Relaxed structures: Fm-3m ZrN(100) on P-3m1 HfS2(0001)

8 cells of ZrN(100) on 7 of HfS2(0001), with [01-1] along [1-100]; the film is strained by −1.9% and −2.9% in the plane and +0.9% along its normal. The learned potential PET-MAD placed the film on the substrate, for up to three pairs of terminations. DFT then relaxed up to 6 Å on each side of the interface, with the rest of the substrate held and the rest of the film rigid, and the same atoms of each slab alone.

The interface (28 Hf, 48 N, 56 S and 48 Zr atoms), relaxed in r2SCAN+rVV10:
180
Lattice="0 6.287 0 -12.7044 -3.1435 0 0 0 48" pbc="T T F"
S -10.891 -2.104 6.587
S -9.076 1.04 6.587
S -5.446 1.04 6.587
S -1.817 1.04 6.587
S -7.261 4.183 6.587
S -3.631 4.183 6.587
S -0.002 4.183 6.587
Hf -10.895 -0.014 8.022
Hf -7.265 -0.014 8.022
Hf -3.635 -0.014 8.022
Hf -9.08 3.13 8.022
Hf -5.45 3.13 8.022
Hf -1.82 3.13 8.022
Hf -0.005 6.273 8.022
S -9.078 -1.055 9.457
S -5.448 -1.055 9.457
S -10.893 2.088 9.457
S -7.263 2.088 9.457
S -3.633 2.088 9.457
S -0.003 2.088 9.457
S -1.818 5.232 9.457
S -10.889 -2.096 12.468
S -9.075 1.048 12.468
S -5.445 1.048 12.468
S -1.815 1.048 12.468
S -7.26 4.191 12.468
S -3.63 4.191 12.468
S 0 4.191 12.468
Hf -10.889 0 13.904
Hf -7.26 0 13.904
Hf -3.63 0 13.904
Hf 0 0 13.904
Hf -9.075 3.143 13.904
Hf -5.445 3.143 13.904
Hf -1.815 3.143 13.904
S -9.075 -1.048 15.339
S -5.445 -1.048 15.339
S -10.889 2.096 15.339
S -7.26 2.096 15.339
S -3.63 2.096 15.339
S 0 2.096 15.339
S -1.815 5.239 15.339
S -10.889 -2.096 18.353
S -9.075 1.048 18.353
S -5.445 1.048 18.353
S -1.815 1.048 18.353
S -7.26 4.191 18.353
S -3.63 4.191 18.353
S 0 4.191 18.353
Hf -10.889 0 19.789
Hf -7.26 0 19.789
Hf -3.63 0 19.789
Hf 0 0 19.789
Hf -9.075 3.143 19.789
Hf -5.445 3.143 19.789
Hf -1.815 3.143 19.789
S -9.075 -1.048 21.225
S -5.445 -1.048 21.225
S -10.889 2.096 21.225
S -7.26 2.096 21.225
S -3.63 2.096 21.225
S 0 2.096 21.225
S -1.815 5.239 21.225
S -10.873 -2.111 24.191
S -9.075 1.071 24.181
S -5.444 1.07 24.18
S -1.805 1.05 24.175
S -7.258 4.169 24.205
S -3.645 4.175 24.191
S -0.01 4.194 24.176
Hf -10.893 0.001 25.569
Hf -7.259 0.002 25.565
Hf -3.624 -0.001 25.566
Hf -12.695 3.142 25.594
Hf -9.068 3.142 25.641
Hf -5.449 3.141 25.641
Hf -1.822 3.14 25.595
S -12.677 -1.047 27.101
S -9.065 -1.02 27.099
S -5.453 -1.021 27.099
S -10.916 2.071 27.133
S -3.599 2.07 27.131
S -1.841 5.239 27.102
S -7.257 2.061 27.16
Zr -12.047 -1.058 29.742
Zr -12.008 2.087 29.723
Zr -8.842 2.088 29.702
Zr -5.692 2.088 29.702
Zr -2.525 2.087 29.723
Zr -2.486 5.228 29.742
Zr -8.86 -1.059 29.758
Zr -5.672 -1.059 29.757
N -10.44 0.503 29.831
N -7.267 0.494 29.837
N -4.093 0.504 29.831
N -0.914 0.516 29.823
N -10.44 3.67 29.827
N -7.266 3.676 29.832
N -4.092 3.669 29.825
N -0.914 3.659 29.822
N -12.03 -1.056 32.002
N -8.854 -1.056 32.017
N -5.679 -1.055 32.017
N -12.031 2.088 31.979
N -8.854 2.088 31.955
N -5.678 2.087 31.956
N -2.502 2.087 31.98
N -2.503 5.232 32.001
Zr -10.442 0.517 32.092
Zr -7.266 0.516 32.094
Zr -4.091 0.516 32.093
Zr -0.914 0.516 32.092
Zr -10.443 3.659 32.094
Zr -7.266 3.659 32.096
Zr -4.09 3.66 32.093
Zr -0.914 3.661 32.091
Zr -12.03 -1.055 34.382
Zr -8.854 -1.055 34.382
Zr -5.678 -1.055 34.382
N -10.443 0.516 34.382
N -7.266 0.516 34.382
N -4.09 0.516 34.382
N -0.914 0.516 34.382
Zr -12.03 2.088 34.382
Zr -8.854 2.088 34.382
Zr -5.678 2.088 34.382
Zr -2.502 2.088 34.382
N -10.443 3.66 34.382
N -7.266 3.66 34.382
N -4.09 3.66 34.382
N -0.914 3.66 34.382
Zr -2.502 5.232 34.382
N -12.03 -1.055 36.693
N -8.854 -1.055 36.693
N -5.678 -1.055 36.693
Zr -10.443 0.516 36.693
Zr -7.266 0.516 36.693
Zr -4.09 0.516 36.693
Zr -0.914 0.516 36.693
N -12.03 2.088 36.693
N -8.854 2.088 36.693
N -5.678 2.088 36.693
N -2.502 2.088 36.693
Zr -10.443 3.66 36.693
Zr -7.266 3.66 36.693
Zr -4.09 3.66 36.693
Zr -0.914 3.66 36.693
N -2.502 5.232 36.693
Zr -12.032 -1.057 38.986
Zr -8.855 -1.057 38.986
Zr -5.679 -1.057 38.986
N -10.441 0.515 39.02
N -7.265 0.515 39.02
N -4.089 0.515 39.02
N -0.913 0.515 39.02
Zr -12.032 2.087 38.986
Zr -8.855 2.087 38.986
Zr -5.679 2.087 38.986
Zr -2.503 2.087 38.986
N -10.441 3.659 39.02
N -7.265 3.659 39.02
N -4.089 3.659 39.02
N -0.913 3.659 39.02
Zr -2.503 5.23 38.986
Zr -10.442 0.517 41.193
Zr -7.266 0.517 41.193
Zr -4.089 0.517 41.193
Zr -0.913 0.517 41.193
Zr -10.442 3.66 41.193
Zr -7.266 3.66 41.193
Zr -4.089 3.66 41.193
Zr -0.913 3.66 41.193
N -12.027 -1.054 41.418
N -8.851 -1.054 41.418
N -5.675 -1.054 41.418
N -12.027 2.089 41.418
N -8.851 2.089 41.418
N -5.675 2.089 41.418
N -2.499 2.089 41.418
N -2.499 5.233 41.418

The strained slab of Fm-3m ZrN(100) alone (48 N and 48 Zr atoms), relaxed in r2SCAN+rVV10:
96
Lattice="0 6.287 0 -12.7044 -3.1435 0 0 0 25.6" pbc="T T F"
N -10.44 0.521 6.943
N -7.264 0.521 6.943
N -4.088 0.521 6.943
N -0.912 0.521 6.943
N -10.44 3.664 6.943
N -7.264 3.664 6.943
N -4.088 3.664 6.943
N -0.912 3.664 6.943
Zr -12.028 -1.051 7.135
Zr -8.852 -1.051 7.135
Zr -5.676 -1.051 7.135
Zr -12.028 2.093 7.135
Zr -8.852 2.093 7.135
Zr -5.676 2.093 7.135
Zr -2.5 2.093 7.135
Zr -2.5 5.236 7.135
N -12.028 -1.051 9.329
N -8.852 -1.051 9.329
N -5.676 -1.051 9.329
Zr -10.44 0.521 9.341
Zr -7.264 0.521 9.342
Zr -4.088 0.521 9.342
Zr -0.912 0.521 9.341
N -12.028 2.093 9.329
N -8.852 2.093 9.329
N -5.676 2.093 9.329
N -2.5 2.093 9.329
Zr -10.44 3.664 9.341
Zr -7.264 3.664 9.341
Zr -4.088 3.664 9.342
Zr -0.912 3.664 9.342
N -2.5 5.236 9.329
Zr -12.028 -1.051 11.644
Zr -8.852 -1.051 11.644
Zr -5.676 -1.051 11.644
N -10.44 0.521 11.644
N -7.264 0.521 11.644
N -4.088 0.521 11.644
N -0.912 0.521 11.644
Zr -12.028 2.092 11.644
Zr -8.852 2.093 11.644
Zr -5.676 2.092 11.644
Zr -2.5 2.093 11.644
N -10.44 3.664 11.644
N -7.264 3.664 11.644
N -4.088 3.664 11.644
N -0.912 3.664 11.644
Zr -2.5 5.236 11.644
N -12.028 -1.051 13.956
N -8.852 -1.051 13.956
N -5.676 -1.051 13.956
Zr -10.44 0.521 13.956
Zr -7.264 0.521 13.956
Zr -4.088 0.521 13.956
Zr -0.912 0.521 13.956
N -12.028 2.092 13.956
N -8.852 2.093 13.956
N -5.676 2.092 13.956
N -2.5 2.093 13.956
Zr -10.44 3.664 13.956
Zr -7.264 3.664 13.956
Zr -4.088 3.664 13.956
Zr -0.912 3.664 13.956
N -2.5 5.236 13.956
Zr -12.029 -1.052 16.249
Zr -8.853 -1.052 16.249
Zr -5.677 -1.052 16.249
Zr -12.029 2.091 16.249
Zr -8.853 2.091 16.249
Zr -5.677 2.091 16.249
Zr -2.501 2.091 16.249
Zr -2.501 5.235 16.249
N -10.439 0.52 16.283
N -7.263 0.52 16.283
N -4.087 0.52 16.283
N -0.911 0.52 16.283
N -10.439 3.663 16.283
N -7.263 3.663 16.283
N -4.087 3.663 16.283
N -0.911 3.663 16.283
Zr -10.439 0.521 18.456
Zr -7.263 0.521 18.456
Zr -4.087 0.521 18.456
Zr -0.911 0.521 18.456
Zr -10.439 3.664 18.456
Zr -7.263 3.664 18.456
Zr -4.087 3.665 18.456
Zr -0.911 3.665 18.456
N -12.025 -1.05 18.68
N -8.849 -1.05 18.68
N -5.673 -1.05 18.68
N -12.025 2.094 18.68
N -8.849 2.094 18.68
N -5.673 2.094 18.68
N -2.497 2.094 18.68
N -2.497 5.237 18.68
